Relaxed crystal structures

Cs2LiNiF6 (C2/m), relaxed in r2SCAN+U:
{"group": "C2/m", "cell": {"a": 10.624, "b": 6.264, "c": 4.993, "beta": 90.72}, "sites": [["Cs", "4i", 0.3368, 0, 0.2358], ["Li", "2a", 0, 0, 0], ["Ni", "2c", 0, 0, 0.5], ["F", "4i", 0.1359, 0, 0.7155], ["F", "8j", 0.0711, 0.2081, 0.263]]}

LiCuNiF6 (P42nm), relaxed in r2SCAN+U:
{"group": "P4_2nm", "cell": {"a": 4.581, "c": 8.94}, "sites": [["Li", "2a", 0, 0, 0], ["Ni", "2a", 0, 0, 0.3306], ["Cu", "2a", 0, 0, 0.6671], ["F", "4c", 0.3079, 0.3079, 0.0057], ["F", "4c", 0.305, 0.305, 0.3252], ["F", "4c", 0.2932, 0.2932, 0.6683]]}

NaCuNiF6 (R3), relaxed in r2SCAN+U:
{"group": "R3", "cell": {"a": 5.332, "c": 13.082}, "sites": [["Na", "3a", 0, 0, 0.22], ["Ni", "3a", 0, 0, -0.0354], ["Cu", "3a", 0, 0, 0.4645], ["F", "9b", 0.4186, 0.9932, 0.2134], ["F", "9b", 0.5765, 0.0081, 0.715]]}

NaCuNiF6 (Pc), relaxed in r2SCAN+U:
{"group": "Pn", "cell": {"a": 5.237, "b": 5.371, "c": 7.504, "beta": 89.98}, "sites": [["Na", "2a", 0.99, 0.805, 0.25], ["Ni", "2a", 0.0043, 0.2555, 0], ["Cu", "2a", 0.0044, 0.254, 0.4998], ["F", "2a", 0.0864, 0.2299, 0.2547], ["F", "2a", 0.9153, 0.2682, 0.7453], ["F", "2a", 0.7073, 0.0352, 0.0409], ["F", "2a", 0.31, 0.4568, 0.9535], ["F", "2a", 0.7169, 0.0441, 0.4597], ["F", "2a", 0.2991, 0.4477, 0.5465]]}

NaCuNiF6 (R3), relaxed in HSE06:
{"group": "R3", "cell": {"a": 5.353, "c": 13.173}, "sites": [["Na", "3a", 0, 0, 0.22], ["Ni", "3a", 0, 0, -0.0307], ["Cu", "3a", 0, 0, 0.4692], ["F", "9b", 0.4192, 0.9904, 0.2177], ["F", "9b", 0.5731, 0.0096, 0.7209]]}

AgCuNiF6 (Pc), relaxed in r2SCAN+U:
{"group": "Pn", "cell": {"a": 5.383, "b": 5.392, "c": 7.688, "beta": 89.88}, "sites": [["Ag", "2a", 0.995, 0.7741, 0.25], ["Ni", "2a", -0.0015, 0.251, 0.0005], ["Cu", "2a", -0.0015, 0.2523, 0.5003], ["F", "2a", 0.0459, 0.2439, 0.2545], ["F", "2a", 0.9488, 0.2603, 0.7462], ["F", "2a", 0.7004, 0.0385, 0.0211], ["F", "2a", 0.3005, 0.4568, 0.9716], ["F", "2a", 0.7082, 0.0499, 0.4811], ["F", "2a", 0.2893, 0.451, 0.5283]]}

NaCuNiF6 (P21), relaxed in r2SCAN+U:
{"group": "P2_1", "cell": {"a": 5.259, "b": 5.362, "c": 7.517, "beta": 89.77}, "sites": [["Na", "2a", 0.7422, 0.05, 0.0001], ["Ni", "2a", 0.7514, 0.5033, 0.7383], ["Cu", "2a", 0.7492, 0.5025, 0.2563], ["F", "2a", 0.8297, 0.4845, 0.0019], ["F", "2a", 0.6587, 0.5214, 0.4931], ["F", "2a", 0.4561, 0.2859, 0.8025], ["F", "2a", 0.0593, 0.7071, 0.7202], ["F", "2a", 0.463, 0.2948, 0.1976], ["F", "2a", 0.0449, 0.6974, 0.2792]]}

NaCuNiF6 (P-31c), relaxed in r2SCAN+U:
{"group": "P-31c", "cell": {"a": 5.153, "c": 8.689}, "sites": [["Ni", "2b", 0, 0, 0], ["Na", "2c", "1/3", "2/3", 0.25], ["Cu", "2d", "2/3", "1/3", 0.25], ["F", "12i", 0.3486, 0.3013, 0.1244]]}

NaCuNiF6 (P-31c), relaxed in r2SCAN+U:
{"group": "P-31c", "cell": {"a": 5.114, "c": 9.733}, "sites": [["Na", "2b", 0, 0, 0], ["Ni", "2c", "1/3", "2/3", 0.25], ["Cu", "2d", "2/3", "1/3", 0.25], ["F", "12i", 0.3677, 0.3517, 0.142]]}
